Relaxed structures: Fm-3m CaSe(100) on P-31m CdAs2O6(10-12)

5 cells of CaSe(100) on 2 of CdAs2O6(10-12), with [031] along [1-210]; the film is strained by +3.7% and +3.5% in the plane and −1.1% along its normal. The learned potential PET-MAD placed the film on the substrate, for up to three pairs of terminations. DFT then relaxed up to 6 Å on each side of the interface, with the rest of the substrate held and the rest of the film rigid, and the same atoms of each slab alone.

The interface (36 As, 35 Ca, 18 Cd, 108 O and 35 Se atoms), relaxed in r2SCAN+rVV10:
232
Lattice="9.6884 0 0 0 9.7049 0 0 0 51.84" pbc="T T F"
O 4.348 2.296 6.671
O 9.192 2.296 6.671
O 0.499 5.214 6.664
O 5.343 5.214 6.664
As 0.313 3.595 7.355
As 5.157 3.595 7.355
O 3.324 6.841 7.381
O 8.168 6.841 7.381
Cd 4.793 0.381 7.704
Cd 9.638 0.381 7.704
O 1.753 3.002 7.902
O 6.597 3.002 7.902
O 0.885 7.805 7.865
O 5.729 7.805 7.865
As 4.802 6.199 8.17
As 9.646 6.199 8.17
O 4.262 4.431 8.64
O 9.106 4.431 8.64
O 2.994 9.188 8.707
O 7.839 9.188 8.707
As 2.412 7.415 8.835
As 7.256 7.415 8.835
O 1.482 5.883 9.158
O 6.327 5.883 9.158
O 0.923 0.786 9.625
O 5.767 0.786 9.625
O 3.921 6.787 9.693
O 8.766 6.787 9.693
Cd 2.414 3.832 9.785
Cd 7.259 3.832 9.785
O 3.363 1.659 10.128
O 8.207 1.659 10.128
As 2.439 0.091 10.376
As 7.283 0.091 10.376
O 1.811 8.102 10.468
O 6.655 8.102 10.468
O 0.616 3.014 10.953
O 5.46 3.014 10.953
As 0.011 1.291 11.126
As 4.855 1.291 11.126
O 3.948 9.41 11.348
O 8.792 9.41 11.348
O 3.337 4.391 11.726
O 8.181 4.391 11.726
Cd 0.005 7.334 11.742
Cd 4.849 7.334 11.742
O 1.532 0.62 11.896
O 6.376 0.62 11.896
O 0.91 5.279 12.244
O 5.754 5.279 12.244
As 0 3.71 12.515
As 4.844 3.71 12.515
O 4.242 1.986 12.697
O 9.086 1.986 12.697
O 3.025 6.642 13.036
O 7.869 6.642 13.036
As 2.422 4.919 13.218
As 7.266 4.919 13.218
O 1.512 3.349 13.489
O 6.356 3.349 13.489
O 0.91 8.004 13.828
O 5.754 8.004 13.828
Cd 2.422 1.275 13.921
Cd 7.266 1.275 13.921
O 3.934 4.251 14.013
O 8.778 4.251 14.013
O 3.332 8.906 14.352
O 8.176 8.906 14.352
As 2.422 7.337 14.623
As 7.266 7.337 14.623
O 1.82 5.613 14.805
O 6.664 5.613 14.805
O 0.602 0.564 15.144
O 5.447 0.564 15.144
As 0 8.546 15.326
As 4.844 8.546 15.326
O 3.934 6.976 15.597
O 8.778 6.976 15.597
O 3.332 1.926 15.936
O 8.176 1.926 15.936
Cd 0 4.902 16.029
Cd 4.844 4.902 16.029
O 1.512 7.878 16.121
O 6.356 7.878 16.121
O 0.91 2.828 16.461
O 5.754 2.828 16.461
As 0 1.258 16.732
As 4.844 1.258 16.732
O 4.242 9.24 16.913
O 9.086 9.24 16.913
O 3.025 4.191 17.253
O 7.869 4.191 17.253
As 2.422 2.467 17.434
As 7.266 2.467 17.434
O 1.512 0.898 17.705
O 6.356 0.898 17.705
O 0.91 5.553 18.045
O 5.754 5.553 18.045
Cd 2.422 8.529 18.137
Cd 7.266 8.529 18.137
O 3.934 1.8 18.23
O 8.778 1.8 18.23
O 3.332 6.455 18.569
O 8.176 6.455 18.569
As 2.422 4.886 18.84
As 7.266 4.886 18.84
O 1.82 3.162 19.022
O 6.664 3.162 19.022
O 0.602 7.818 19.361
O 5.447 7.818 19.361
As 0 6.095 19.543
As 4.844 6.095 19.543
O 3.934 4.525 19.814
O 8.778 4.525 19.814
Cd 9.672 2.422 20.221
O 3.314 9.147 20.19
O 8.177 9.195 20.154
Cd 4.824 2.454 20.263
O 1.509 5.42 20.329
O 6.354 5.418 20.334
O 0.92 0.357 20.716
O 5.742 0.38 20.676
As 9.687 8.504 20.943
As 4.841 8.512 20.953
O 4.269 6.78 21.127
O 9.063 6.795 21.118
O 3.049 1.68 21.538
O 7.839 1.73 21.487
As 7.252 0.018 21.645
As 2.421 9.678 21.714
O 6.355 8.16 21.921
O 1.477 8.126 21.964
O 0.913 2.97 22.196
O 5.728 3.123 22.28
Cd 2.478 6.031 22.28
Cd 7.169 6.054 22.355
O 8.775 9.077 22.431
O 3.961 9.035 22.477
O 8.185 3.942 22.734
O 3.325 3.971 22.791
As 2.455 2.394 23.113
As 7.213 2.441 23.06
O 1.841 0.642 23.324
O 6.653 0.695 23.263
O 0.583 5.307 23.352
As 0.036 3.545 23.649
O 5.358 5.426 23.581
As 4.836 3.704 23.803
O 8.726 2.043 24.089
O 3.955 2.088 24.104
O 3.066 6.88 24.194
O 8.167 6.939 24.158
Cd 9.556 9.494 24.443
O 1.487 2.97 24.507
Cd 4.914 9.659 24.529
O 6.373 3.019 24.575
As 9.417 6.023 24.708
As 4.385 6.281 24.994
O 9.07 4.351 25.205
O 5.545 7.522 25.206
O 4.201 4.474 25.367
O 0.684 6.721 25.836
Ca 8.02 2.509 26.468
Se 9.047 9.423 26.948
Se 5.176 0.845 27.1
Ca 6.419 7.78 27.308
Se 3.489 6.717 27.412
Ca 2.314 0.054 27.49
Ca 4.309 3.755 27.532
Se 1.54 2.8 27.62
Se 7.207 5.004 27.591
Ca 0.599 5.42 27.631
Ca 5.408 0.935 30.348
Se 6.359 7.801 30.334
Se 2.447 9.604 30.349
Se 8.223 1.902 30.371
Ca 1.424 2.828 30.422
Se 4.389 3.813 30.42
Ca 7.297 4.79 30.397
Se 0.539 5.889 30.416
Ca 3.489 6.737 30.392
Ca 9.189 8.798 30.401
Se 5.353 0.947 33.303
Ca 8.26 1.917 33.303
Se 1.478 2.888 33.303
Ca 4.384 3.858 33.303
Se 7.291 4.829 33.303
Ca 0.509 5.799 33.303
Se 3.415 6.769 33.303
Ca 6.322 7.74 33.303
Se 9.228 8.71 33.303
Ca 2.446 9.681 33.303
Ca 5.353 0.947 36.23
Se 8.26 1.917 36.23
Ca 1.478 2.888 36.23
Se 4.384 3.858 36.23
Ca 7.291 4.829 36.23
Se 0.509 5.799 36.23
Ca 3.415 6.769 36.23
Se 6.322 7.74 36.23
Ca 9.228 8.71 36.23
Se 2.446 9.681 36.23
Se 5.353 0.947 39.156
Ca 8.26 1.917 39.156
Se 1.478 2.888 39.156
Ca 4.384 3.858 39.156
Se 7.291 4.829 39.156
Ca 0.509 5.799 39.156
Se 3.415 6.769 39.156
Ca 6.322 7.74 39.156
Se 9.228 8.71 39.156
Ca 2.446 9.681 39.156
Ca 5.359 0.946 42.104
Se 8.258 1.919 42.062
Ca 1.484 2.887 42.104
Se 4.383 3.86 42.062
Ca 7.297 4.828 42.104
Se 0.508 5.801 42.062
Ca 3.422 6.769 42.104
Se 6.321 7.741 42.062
Ca 9.235 8.71 42.104
Se 2.445 9.682 42.062
Ca 8.264 1.919 44.921
Ca 4.389 3.86 44.921
Ca 0.513 5.801 44.921
Ca 6.326 7.742 44.921
Ca 2.451 9.683 44.921
Se 5.356 0.948 45.032
Se 1.48 2.889 45.032
Se 7.293 4.83 45.032
Se 3.418 6.771 45.032
Se 9.231 8.712 45.032

The strained slab of Fm-3m CaSe(100) alone (35 Ca and 35 Se atoms), relaxed in r2SCAN+rVV10:
70
Lattice="9.6884 0 0 0 9.7049 0 0 0 30.72" pbc="T T F"
Se 5.053 1.043 6.558
Se 1.177 2.984 6.558
Se 6.99 4.925 6.558
Se 3.115 6.866 6.558
Se 8.928 8.807 6.558
Ca 2.148 0.071 6.669
Ca 7.961 2.013 6.669
Ca 4.085 3.953 6.669
Ca 0.21 5.894 6.669
Ca 6.023 7.835 6.669
Se 2.147 0.072 9.528
Ca 5.055 1.042 9.485
Se 7.96 2.013 9.528
Ca 1.18 2.983 9.485
Se 4.084 3.954 9.528
Ca 6.993 4.924 9.485
Se 0.209 5.895 9.528
Ca 3.117 6.865 9.485
Se 6.022 7.836 9.528
Ca 8.931 8.806 9.485
Ca 2.15 0.071 12.434
Se 5.056 1.042 12.434
Ca 7.963 2.012 12.434
Se 1.181 2.983 12.434
Ca 4.088 3.953 12.434
Se 6.994 4.924 12.434
Ca 0.212 5.894 12.434
Se 3.119 6.865 12.434
Ca 6.025 7.835 12.434
Se 8.932 8.806 12.434
Se 2.15 0.071 15.36
Ca 5.056 1.042 15.36
Se 7.963 2.012 15.36
Ca 1.181 2.983 15.36
Se 4.088 3.953 15.36
Ca 6.994 4.924 15.36
Se 0.212 5.894 15.36
Ca 3.119 6.865 15.36
Se 6.025 7.835 15.36
Ca 8.932 8.806 15.36
Ca 2.15 0.071 18.286
Se 5.056 1.042 18.286
Ca 7.963 2.012 18.286
Se 1.181 2.983 18.286
Ca 4.088 3.953 18.286
Se 6.994 4.924 18.286
Ca 0.212 5.894 18.286
Se 3.119 6.865 18.286
Ca 6.025 7.835 18.286
Se 8.932 8.806 18.286
Se 2.149 0.073 21.191
Ca 5.063 1.041 21.234
Se 7.962 2.014 21.191
Ca 1.187 2.982 21.234
Se 4.087 3.955 21.191
Ca 7 4.923 21.234
Se 0.211 5.896 21.191
Ca 3.125 6.864 21.234
Se 6.024 7.837 21.191
Ca 8.938 8.805 21.234
Ca 2.155 0.073 24.051
Ca 7.968 2.014 24.051
Ca 4.092 3.955 24.051
Ca 0.217 5.896 24.051
Ca 6.03 7.837 24.051
Se 5.059 1.043 24.162
Se 1.184 2.984 24.162
Se 6.997 4.925 24.162
Se 3.122 6.866 24.162
Se 8.934 8.807 24.162
